Relaxed structures from a DFT study of interstitial C near the interface of SiO2 on 4H-SiC(1-100)

They can include metastable forms and reference structures, such as a clean host or a free molecule. Learned potentials proposed many of the starting structures, and made any amorphous part.

A periodic cell (C81H4O69Si112, charge +1, net moment 1 μB), relaxed in r2SCAN:
266
Lattice="12.3112 0 0 0 10.0772 0 -0.1149 0.7693 25.09" pbc="T T T"
Si 7.628 5.145 0.205
Si 4.53 5.265 0.178
C 7.752 7.052 0.204
C 1.489 7.174 0.228
C 4.601 7.179 0.156
H 3.036 10.025 0.168
Si 10.748 5.136 0.348
Si 1.482 5.284 0.31
C 10.737 7.028 0.358
Si 6.096 2.679 1.135
Si 3.029 2.773 1.133
C 9.158 4.533 1.136
C 6.074 4.564 1.057
Si 3.053 7.757 1.128
Si 6.159 7.761 1.057
Si 12.297 2.645 1.156
Si 9.188 2.688 1.226
C 12.301 4.531 1.169
C 3.035 4.668 1.184
Si 9.211 7.751 1.192
Si 12.279 7.755 1.171
C 3.044 9.625 1.192
C 6.168 9.645 1.154
C 9.194 9.646 1.172
C 12.236 9.633 1.185
Si 1.5 0.19 2.038
Si 4.593 0.197 2.019
C 1.527 2.082 2.033
C 4.554 2.094 2.007
Si 7.666 0.183 2.085
Si 10.726 0.181 2.092
C 7.635 2.079 2.065
C 10.746 2.075 2.07
Si 3.045 5.248 2.947
Si 6.11 5.212 2.879
Si 9.183 5.209 2.919
Si 12.283 5.199 2.945
C 3.052 7.136 2.915
C 6.147 7.112 2.854
C 9.207 7.105 2.943
C 12.284 7.1 2.933
Si 1.512 2.706 3.817
Si 4.572 2.708 3.8
Si 7.652 2.704 3.827
Si 10.743 2.702 3.834
C 1.511 4.595 3.84
C 4.585 4.598 3.807
C 7.645 4.592 3.802
C 10.73 4.59 3.817
Si 1.511 7.746 3.818
Si 7.664 7.734 3.808
Si 10.748 7.731 3.83
Si 4.601 7.751 3.78
C 1.5 9.634 3.818
C 4.595 9.639 3.801
C 7.669 9.622 3.843
C 10.737 9.62 3.849
Si 3.047 0.185 4.695
Si 6.124 0.187 4.704
Si 9.204 0.182 4.73
Si 12.28 0.185 4.719
C 3.044 2.081 4.701
C 6.113 2.081 4.692
C 9.201 2.08 4.717
C 12.282 2.082 4.712
Si 1.505 5.229 5.614
Si 4.588 5.229 5.583
Si 7.659 5.228 5.585
Si 10.737 5.227 5.596
C 1.509 7.123 5.603
C 4.596 7.126 5.57
C 7.667 7.12 5.587
C 10.746 7.118 5.605
Si 3.042 2.709 6.472
Si 6.123 2.708 6.459
Si 9.208 2.71 6.491
Si 12.276 2.711 6.485
C 3.051 4.6 6.496
C 6.12 4.596 6.467
C 9.204 4.599 6.484
C 12.268 4.6 6.5
Si 3.056 7.746 6.476
Si 6.132 7.749 6.467
Si 9.207 7.747 6.485
Si 12.279 7.747 6.497
C 3.045 9.635 6.477
C 6.13 9.636 6.479
C 9.212 9.636 6.502
C 12.28 9.634 6.496
C 4.587 2.084 7.331
C 1.496 2.086 7.363
C 7.663 2.086 7.356
C 10.749 2.094 7.4
Si 1.506 10.268 7.372
Si 4.587 10.266 7.35
Si 7.67 10.27 7.367
Si 10.751 10.272 7.392
Si 6.122 5.232 8.234
C 6.142 7.124 8.241
Si 3.053 5.23 8.281
Si 9.208 5.236 8.264
Si 12.262 5.233 8.282
C -0.038 7.126 8.287
C 3.058 7.125 8.266
C 9.211 7.129 8.266
Si 1.488 2.707 9.131
Si 4.592 2.714 9.083
Si 7.663 2.717 9.122
C 7.655 4.604 9.105
Si 4.617 7.742 9.131
Si 7.674 7.758 9.141
C 4.595 9.626 9.122
C 7.679 9.643 9.144
Si 10.753 2.723 9.189
C 1.489 4.597 9.156
C 4.608 4.602 9.172
C 10.728 4.614 9.216
Si 1.512 7.752 9.15
Si 10.732 7.758 9.178
C 1.502 9.639 9.156
C 10.758 9.647 9.176
C 3.053 2.058 9.924
C 6.11 2.084 9.967
C 9.195 2.091 10.027
Si 3.06 10.239 10.008
Si 6.127 10.277 9.989
Si 9.217 10.286 10.04
C -0.012 2.11 10.118
Si -0.02 10.283 10.081
Si 7.647 5.247 10.85
Si 1.485 5.247 10.921
C 1.517 7.138 10.934
C 4.656 7.125 10.919
C 7.678 7.147 10.931
Si 4.646 5.232 10.982
Si 10.72 5.269 11.021
C 10.714 7.163 10.994
Si 3.04 2.712 11.621
Si 6.069 2.695 11.719
Si 9.211 2.703 11.794
C 3.035 4.599 11.753
C 9.123 4.579 11.783
Si 3.108 7.712 11.772
Si -0.028 7.776 11.81
Si 6.16 7.813 11.798
C 3.075 9.583 11.8
C 6.137 9.687 11.76
C 9.223 9.706 11.838
Si -0.009 2.769 11.936
C 6.208 4.57 11.88
C -0.045 4.664 11.941
Si 9.177 7.829 11.856
C -0.014 9.64 11.885
C 4.522 2.106 12.603
C 7.605 2.136 12.639
C 1.62 2.066 12.67
C 10.735 2.103 12.719
Si 1.572 10.239 12.691
Si 4.592 10.291 12.655
Si 7.648 10.351 12.655
Si 10.768 10.311 12.773
O 8.71 4.95 13.164
O 3.282 6.942 13.228
O 12.235 7.122 13.32
O 6.346 7.485 13.437
Si 7.166 4.461 13.544
Si 2.995 5.351 13.454
O 8.958 7.568 13.5
Si 0.088 5.525 13.621
H 10.664 2.483 13.747
O 7.313 2.845 13.902
O 2.142 2.53 13.976
Si 3.787 2.8 14.138
H 4.63 9.833 14.062
O 1.569 5.263 14.207
O 1.716 9.742 14.233
O 7.599 9.731 14.177
O 4.022 4.432 14.335
Si 7.618 8.1 14.259
O 10.843 9.856 14.362
O 11.397 5.128 14.838
O 6.74 5.131 14.938
O 4.262 2.133 15.511
O 2.842 7.753 15.703
Si 1.791 8.993 15.655
O 7.586 7.869 15.884
O 0.262 8.476 15.942
Si 11.257 9.417 15.854
O 11.178 3.001 16.373
Si 11.399 4.611 16.362
Si 6.16 5.213 16.442
O 5.12 6.442 16.493
O 9.941 8.734 16.553
O 11.61 0.546 16.845
Si 3.999 7.544 16.827
O 2.303 10.074 16.769
Si 4.266 2.865 16.952
O 5.577 3.814 17.029
Si 8.431 8.612 17.022
O 3.032 3.897 17.146
O 4.655 9.03 17.113
O 0.48 4.901 17.166
O 10.08 5.184 17.156
O 7.481 5.465 17.397
Si 11.817 1.986 17.466
Si 8.697 4.338 17.506
O 1.042 2.397 17.734
Si 3.611 10.15 17.743
O 4.211 1.573 17.945
Si 1.594 3.923 17.869
O 7.697 9.715 17.936
O 3.208 7.11 18.175
C 8.754 7.261 18.429
O 11.09 2.127 18.897
O 8.707 3.809 19.033
O 3.221 9.573 19.212
O 1.823 4.322 19.41
O 9.071 6.714 19.352
Si 3.279 7.976 19.547
O 9.538 9.618 19.562
Si 7.958 10.06 19.57
O 7.774 1.544 20.03
O 4.725 7.627 20.17
Si 8.505 3.001 20.424
O 1.999 7.577 20.413
O 11.611 8.031 20.351
O 6.988 9.036 20.389
Si 11.312 2.081 20.507
Si 10.644 9.289 20.729
Si 1.208 4.285 20.905
O 11.549 10.613 20.943
O 0.209 3.01 21.018
O 9.912 2.615 21.112
O 0.37 5.668 21.107
Si 0.567 7.277 21.086
Si 6.021 7.882 21.088
O 6.834 6.489 21.255
O 7.841 4.081 21.459
O 9.622 8.972 21.93
O 2.441 4.094 21.962
Si 7.795 5.553 22.188
O 9.192 6.419 22.311
O 5.464 8.27 22.533
O 0.598 7.892 22.562
Si 9.332 7.875 23.063
O 2.929 8.941 23.097
Si 2.75 4.485 23.505
Si 1.399 8.78 23.637
Si 4.462 8.901 23.618
O 7.336 5.397 23.738
O 0.76 10.294 23.669
O 4.984 10.457 23.714
O 7.65 0.892 23.848
O 4.102 5.398 23.755
O 10.495 0.863 23.876
O 1.466 5.41 23.899
O 7.956 8.214 23.89
H 10.679 5.486 24.025
O 10.617 8.11 24.024
Si 6.171 1.099 24.549
Si 11.983 1.032 24.56
Si 9.072 1.2 24.597
O 2.861 3.241 24.577
O 5.952 2.709 24.743
O -0.092 2.651 24.761
O 9.082 2.822 24.81

A periodic cell (C81H4O69Si112, charge +1, net moment 1 μB), relaxed in r2SCAN:
266
Lattice="12.3112 0 0 0 10.0772 0 -0.1149 0.7693 25.09" pbc="T T T"
Si 7.623 5.149 0.221
Si 4.521 5.279 0.181
C 7.751 7.056 0.21
C 1.476 7.179 0.237
C 4.59 7.195 0.166
H 3.022 10.031 0.176
Si 1.472 5.289 0.312
Si 10.736 5.135 0.354
C 10.728 7.029 0.368
Si 6.086 2.692 1.146
Si 3.02 2.781 1.131
C 9.151 4.536 1.149
C 6.064 4.577 1.067
Si 3.039 7.764 1.139
Si 6.148 7.775 1.068
Si 12.286 2.648 1.156
Si 9.176 2.691 1.232
C 12.292 4.535 1.172
C 3.026 4.676 1.188
Si 9.201 7.763 1.21
Si 12.271 7.762 1.186
C 3.03 9.631 1.199
C 12.223 9.638 1.19
C 6.159 9.655 1.164
C 9.181 9.652 1.178
Si 1.487 0.196 2.042
Si 4.58 0.204 2.026
C 1.517 2.088 2.032
C 4.543 2.101 2.01
Si 7.654 0.191 2.094
Si 10.714 0.186 2.097
C 7.624 2.086 2.072
C 10.736 2.079 2.072
Si 6.099 5.219 2.885
Si 9.174 5.211 2.928
Si 12.273 5.201 2.948
C 3.041 7.139 2.922
C 6.139 7.118 2.86
C 12.274 7.102 2.941
Si 3.035 5.252 2.95
C 9.198 7.108 2.951
Si 1.502 2.708 3.817
Si 4.56 2.711 3.802
Si 7.642 2.708 3.832
Si 10.733 2.704 3.836
C 1.501 4.597 3.841
C 4.574 4.602 3.809
C 7.635 4.596 3.807
C 10.722 4.592 3.82
Si 1.501 7.75 3.827
Si 7.653 7.739 3.818
Si 10.739 7.735 3.841
Si 4.59 7.755 3.788
C 1.488 9.637 3.82
C 4.584 9.642 3.805
C 7.659 9.626 3.848
C 10.726 9.622 3.852
Si 3.035 0.187 4.699
Si 6.113 0.19 4.708
Si 9.194 0.185 4.735
Si 12.27 0.187 4.723
C 3.032 2.082 4.7
C 6.102 2.083 4.692
C 9.192 2.081 4.718
C 12.272 2.083 4.712
Si 1.493 5.229 5.616
Si 4.576 5.23 5.585
Si 7.648 5.228 5.589
Si 10.728 5.227 5.599
C 1.498 7.123 5.607
C 4.586 7.126 5.573
C 7.657 7.12 5.591
C 10.736 7.118 5.61
Si 3.029 2.708 6.472
Si 6.112 2.707 6.46
Si 9.199 2.709 6.492
Si 12.265 2.71 6.486
C 3.039 4.598 6.495
C 6.108 4.595 6.464
C 9.195 4.598 6.481
C 12.258 4.599 6.5
Si 3.045 7.745 6.481
Si 6.121 7.749 6.472
Si 9.198 7.747 6.49
Si 12.27 7.746 6.503
C 3.034 9.633 6.477
C 6.12 9.635 6.479
C 9.203 9.634 6.503
C 12.27 9.633 6.497
C 4.574 2.081 7.326
C 1.485 2.083 7.362
C 7.653 2.083 7.351
C 10.74 2.091 7.398
Si 1.495 10.265 7.376
Si 4.575 10.263 7.351
Si 7.66 10.268 7.367
Si 10.741 10.27 7.395
Si 6.109 5.228 8.23
C 6.131 7.12 8.241
Si 3.039 5.226 8.28
Si 9.2 5.232 8.26
Si 12.252 5.229 8.283
C 3.047 7.12 8.267
C 9.201 7.125 8.266
C 12.263 7.122 8.288
Si 1.476 2.702 9.133
Si 4.578 2.709 9.078
Si 7.653 2.712 9.117
C 7.646 4.599 9.089
Si 4.606 7.736 9.134
Si 7.664 7.754 9.142
C 4.583 9.619 9.116
C 7.671 9.638 9.139
Si 10.743 2.718 9.188
C 1.477 4.591 9.155
C 4.593 4.597 9.163
C 10.718 4.609 9.212
Si 1.502 7.746 9.155
Si 10.722 7.753 9.181
C 1.491 9.633 9.156
C 10.749 9.642 9.175
C 3.041 2.051 9.921
C 6.097 2.074 9.95
C 9.186 2.085 10.019
Si 3.05 10.231 10.008
Si 6.116 10.27 9.98
Si 9.209 10.28 10.038
C -0.025 2.103 10.118
Si -0.031 10.275 10.086
Si 7.638 5.24 10.83
Si 1.473 5.238 10.923
C 1.507 7.129 10.936
C 4.647 7.116 10.92
C 7.668 7.138 10.927
Si 4.632 5.223 10.972
Si 10.71 5.263 11.017
C 10.703 7.155 10.992
Si 3.025 2.699 11.62
Si 6.053 2.68 11.698
C 6.128 9.685 11.746
Si 9.202 2.695 11.788
C 3.024 4.588 11.75
C 6.195 4.552 11.832
C 9.111 4.571 11.768
Si 3.1 7.7 11.775
Si -0.04 7.769 11.81
Si 6.154 7.811 11.801
C 3.068 9.571 11.793
C 9.215 9.699 11.83
Si -0.022 2.755 11.94
C 12.252 4.652 11.939
Si 9.165 7.822 11.858
C -0.024 9.63 11.886
C 4.509 2.096 12.595
C 7.594 2.131 12.616
Si 4.586 10.281 12.648
Si 7.639 10.349 12.64
C 1.606 2.042 12.671
C 10.721 2.089 12.723
Si 1.567 10.212 12.699
Si 10.757 10.293 12.785
O 8.68 4.957 13.14
O 3.273 6.928 13.232
O 12.221 7.114 13.318
O 6.347 7.514 13.437
Si 7.133 4.45 13.478
Si 2.981 5.336 13.454
O 8.95 7.573 13.497
Si 0.072 5.519 13.617
H 10.646 2.479 13.748
O 7.297 2.845 13.874
O 2.123 2.505 13.976
Si 3.766 2.773 14.137
H 4.628 9.82 14.052
O 1.551 5.252 14.196
O 1.74 9.667 14.222
O 7.597 9.752 14.163
O 3.979 4.403 14.347
Si 7.62 8.123 14.271
O 10.835 9.814 14.362
O 6.543 5.146 14.776
O 11.392 5.127 14.844
O 4.245 2.077 15.492
Si 1.811 8.951 15.667
O 2.852 7.691 15.767
O 7.6 7.903 15.882
Si 11.24 9.412 15.876
O 0.269 8.494 15.977
Si 6.166 5.101 16.332
Si 11.464 4.683 16.39
O 11.092 3.11 16.483
O 5.181 6.366 16.569
O 9.959 8.717 16.605
O 2.347 10.06 16.739
O 11.572 0.616 16.782
Si 4.29 2.792 16.94
Si 4.04 7.471 16.872
O 5.598 3.733 16.979
O 7.657 5.127 16.978
O 0.594 4.915 17.108
Si 8.446 8.563 17.104
O 4.684 8.967 17.131
O 3.069 3.824 17.171
O 10.308 5.451 17.25
Si 11.762 2.021 17.482
O 0.999 2.406 17.739
Si 3.641 10.099 17.731
O 4.267 1.509 17.936
Si 1.626 3.9 17.866
O 7.726 9.771 17.934
Si 8.898 5.221 17.965
O 3.277 7.053 18.243
C 8.238 7.027 18.345
O 11.062 2.098 18.93
O 7.218 7.092 18.958
O 8.855 4.084 19.087
O 3.198 9.553 19.194
O 1.832 4.319 19.406
Si 7.966 10.156 19.543
Si 3.297 7.974 19.581
O 9.526 9.646 19.593
O 7.857 1.696 19.91
O 4.732 7.715 20.262
Si 8.559 3.131 20.397
O 2.001 7.582 20.431
O 11.606 8.051 20.364
Si 11.309 2.097 20.534
O 6.96 9.254 20.479
Si 10.629 9.305 20.739
Si 1.214 4.292 20.898
O 0.23 3.009 21.019
O 11.521 10.634 20.997
O 9.934 2.713 21.131
O 0.366 5.672 21.095
Si 0.561 7.284 21.086
Si 6.051 8.023 21.131
O 7.822 4.162 21.437
O 6.846 6.626 21.388
O 2.446 4.112 21.961
O 9.624 8.984 21.956
Si 7.797 5.609 22.214
O 9.225 6.424 22.331
O 0.586 7.881 22.575
O 5.494 8.389 22.587
Si 9.346 7.882 23.072
O 2.912 8.952 23.109
Si 2.747 4.497 23.503
Si 1.381 8.781 23.641
Si 4.439 8.951 23.643
O 0.74 10.294 23.673
O 4.097 5.413 23.761
O 7.358 5.395 23.762
O 4.913 10.523 23.768
O 7.623 0.895 23.858
O 10.475 0.869 23.884
O 1.46 5.417 23.903
O 7.976 8.218 23.915
H 10.666 5.49 24.032
O 10.621 8.128 24.05
Si 11.965 1.035 24.561
Si 6.148 1.123 24.562
Si 9.05 1.204 24.599
O 2.855 3.252 24.577
O -0.106 2.653 24.763
O 5.951 2.734 24.753
O 9.064 2.826 24.816

A periodic cell (C81H4O69Si112, charge +2), relaxed in r2SCAN:
266
Lattice="12.3112 0 0 0 10.0772 0 -0.1149 0.7693 25.09" pbc="T T T"
Si 7.627 5.146 0.217
Si 4.532 5.266 0.183
C 7.746 7.053 0.214
C 1.49 7.176 0.227
C 4.603 7.181 0.154
H 3.037 10.03 0.17
Si 10.749 5.14 0.347
Si 1.484 5.285 0.31
C 10.735 7.033 0.354
Si 6.097 2.678 1.139
Si 3.031 2.773 1.14
C 9.16 4.535 1.135
C 6.075 4.564 1.059
Si 3.053 7.76 1.131
Si 6.156 7.764 1.065
Si 12.299 2.647 1.157
Si 9.189 2.69 1.229
C 12.301 4.534 1.165
C 3.037 4.669 1.184
Si 9.211 7.754 1.197
Si 12.279 7.758 1.171
C 3.045 9.627 1.192
C 6.169 9.646 1.156
C 9.195 9.649 1.173
C 12.237 9.635 1.184
Si 1.502 0.193 2.041
Si 4.594 0.199 2.024
C 1.528 2.085 2.034
C 4.556 2.096 2.011
Si 7.667 0.186 2.09
Si 10.727 0.184 2.095
C 7.636 2.082 2.067
C 10.747 2.078 2.07
Si 6.111 5.214 2.884
Si 9.184 5.211 2.923
Si 12.285 5.201 2.946
C 3.053 7.138 2.916
C 6.147 7.113 2.857
C 9.207 7.108 2.945
C 12.284 7.102 2.931
Si 3.047 5.25 2.95
Si 1.514 2.708 3.82
Si 4.574 2.71 3.804
Si 7.654 2.706 3.831
Si 10.745 2.704 3.836
C 1.512 4.598 3.841
C 4.586 4.6 3.809
C 7.647 4.594 3.805
C 10.732 4.592 3.818
Si 1.512 7.749 3.82
Si 7.664 7.737 3.812
Si 10.749 7.734 3.833
Si 4.602 7.753 3.785
C 1.501 9.636 3.819
C 4.597 9.641 3.804
C 7.67 9.624 3.845
C 10.738 9.622 3.851
Si 3.049 0.187 4.698
Si 6.125 0.19 4.708
Si 9.206 0.185 4.732
Si 12.282 0.188 4.721
C 3.046 2.083 4.704
C 6.115 2.083 4.696
C 9.203 2.082 4.719
C 12.283 2.085 4.714
Si 1.507 5.231 5.616
Si 4.59 5.232 5.586
Si 7.66 5.23 5.589
Si 10.739 5.23 5.598
C 1.511 7.126 5.605
C 4.598 7.128 5.574
C 7.669 7.122 5.59
C 10.748 7.121 5.608
Si 3.044 2.712 6.475
Si 6.125 2.711 6.463
Si 9.21 2.712 6.494
Si 12.278 2.714 6.487
C 3.054 4.602 6.5
C 6.122 4.598 6.471
C 9.206 4.602 6.487
C 12.271 4.603 6.502
Si -0.03 7.75 6.499
Si 3.058 7.749 6.479
Si 6.134 7.752 6.471
Si 9.209 7.75 6.488
C -0.029 9.637 6.499
C 3.049 9.637 6.48
C 6.132 9.639 6.483
C 9.214 9.638 6.505
C 4.59 2.086 7.337
C 1.499 2.088 7.366
C 7.665 2.089 7.36
C 10.752 2.097 7.403
Si 1.509 10.271 7.373
Si 4.59 10.269 7.354
Si 7.672 10.272 7.37
Si 10.752 10.275 7.393
Si 6.124 5.234 8.237
C 6.145 7.127 8.247
Si 3.057 5.233 8.284
Si 9.211 5.239 8.265
Si 12.265 5.237 8.283
C -0.035 7.129 8.291
C 3.062 7.128 8.271
C 9.213 7.132 8.271
Si 1.492 2.71 9.132
Si 4.595 2.716 9.087
Si 7.665 2.72 9.124
C 7.657 4.607 9.11
Si 4.621 7.745 9.136
Si 7.677 7.761 9.147
C 4.598 9.628 9.129
C 7.681 9.646 9.15
Si 10.755 2.726 9.188
C 1.493 4.6 9.16
C 4.612 4.605 9.18
C 10.731 4.618 9.218
Si 1.516 7.755 9.151
Si 10.734 7.762 9.179
C 1.506 9.641 9.158
C 10.759 9.65 9.179
C 3.056 2.061 9.929
C 6.114 2.087 9.976
C 9.198 2.093 10.029
Si 3.063 10.241 10.011
Si 6.13 10.279 9.996
Si 9.218 10.288 10.039
C -0.009 2.114 10.12
Si -0.016 10.287 10.076
Si 1.491 5.251 10.921
Si 7.652 5.251 10.852
C 1.521 7.141 10.938
C 4.66 7.127 10.93
C 7.681 7.149 10.944
Si 4.649 5.235 10.986
Si 10.724 5.274 11.018
C 10.716 7.166 11
Si 3.042 2.714 11.623
Si 6.072 2.696 11.723
Si 9.214 2.708 11.791
C 3.039 4.601 11.762
C 9.129 4.583 11.783
Si 3.11 7.714 11.778
Si -0.024 7.782 11.807
Si 6.163 7.815 11.81
C 3.078 9.585 11.808
C 6.141 9.689 11.774
C 9.223 9.707 11.842
Si -0.004 2.773 11.932
C 6.213 4.573 11.889
C -0.041 4.668 11.943
Si 9.18 7.83 11.865
C -0.01 9.645 11.88
C 4.525 2.108 12.611
C 7.611 2.14 12.646
C 1.622 2.07 12.674
C 10.739 2.109 12.714
Si 1.573 10.245 12.689
Si 4.594 10.293 12.662
Si 10.772 10.319 12.75
Si 7.653 10.357 12.661
O 8.722 4.956 13.169
O 3.282 6.942 13.238
O 12.243 7.132 13.324
Si 7.18 4.462 13.535
Si 2.998 5.351 13.459
O 6.352 7.491 13.461
O 8.964 7.577 13.521
Si 0.099 5.536 13.608
H 10.666 2.481 13.745
O 7.33 2.851 13.915
O 2.141 2.535 13.984
Si 3.785 2.8 14.139
H 4.629 9.838 14.071
O 1.568 5.262 14.218
O 1.702 9.75 14.238
O 7.61 9.744 14.196
Si 7.623 8.113 14.271
O 10.848 9.867 14.343
O 4.024 4.434 14.355
O 11.398 5.151 14.843
O 6.785 5.122 14.959
O 4.255 2.126 15.516
O 2.83 7.752 15.702
Si 1.786 8.999 15.651
Si 11.273 9.457 15.826
O 7.595 7.915 15.924
O 0.252 8.488 15.956
Si 11.441 4.636 16.35
O 11.108 3.059 16.439
Si 6.114 5.183 16.41
O 5.106 6.424 16.49
O 9.931 8.841 16.553
O 11.64 0.602 16.794
Si 3.981 7.532 16.824
O 2.303 10.073 16.773
Si 4.262 2.84 16.958
O 5.587 3.788 17.035
Si 8.413 8.774 16.997
O 4.652 9.008 17.127
O 3.044 3.889 17.166
O 0.494 4.929 17.178
O 10.106 5.271 17.157
O 7.441 5.462 17.406
Si 11.802 2.012 17.474
O 1.017 2.436 17.75
Si 3.605 10.131 17.752
Si 1.61 3.943 17.888
Si 8.784 4.814 17.876
O 7.676 9.891 17.899
O 4.215 1.553 17.956
O 3.188 7.085 18.165
C 8.863 7.601 18.548
O 11.057 2.098 18.903
O 8.743 3.756 19.012
O 9.12 6.729 19.227
O 3.202 9.546 19.215
O 1.831 4.345 19.424
Si 3.244 7.947 19.541
O 9.47 9.461 19.525
Si 7.907 10.073 19.554
O 7.833 1.544 20.072
O 4.686 7.587 20.171
O 6.925 9.038 20.32
O 1.953 7.543 20.387
O 11.562 7.97 20.375
Si 11.329 2.062 20.507
Si 8.534 2.993 20.489
Si 10.611 9.231 20.743
Si 1.223 4.266 20.924
O 11.482 10.575 20.901
O 0.253 2.958 20.991
O 9.959 2.662 21.134
O 0.347 5.628 21.132
Si 0.548 7.238 21.109
Si 5.981 7.875 21.075
O 6.837 6.504 21.224
O 7.852 4.119 21.425
O 9.564 8.993 21.93
O 2.453 4.081 21.972
Si 7.788 5.588 22.195
O 9.187 6.445 22.285
O 5.457 8.281 22.518
O 0.592 7.891 22.562
Si 9.31 7.889 23.077
O 2.927 8.939 23.088
Si 2.76 4.483 23.519
Si 1.398 8.781 23.641
Si 4.458 8.906 23.622
O 7.338 5.41 23.733
O 0.75 10.292 23.656
O 4.989 10.458 23.709
O 7.653 0.895 23.844
O 4.112 5.398 23.755
O 10.494 0.87 23.87
O 1.475 5.414 23.895
O 7.932 8.206 23.89
H 10.673 5.498 24.02
O 10.603 8.125 24.017
Si 11.983 1.034 24.563
Si 6.173 1.1 24.554
Si 9.073 1.204 24.603
O 2.865 3.238 24.583
O 5.956 2.71 24.743
O -0.09 2.653 24.759
O 9.081 2.827 24.809
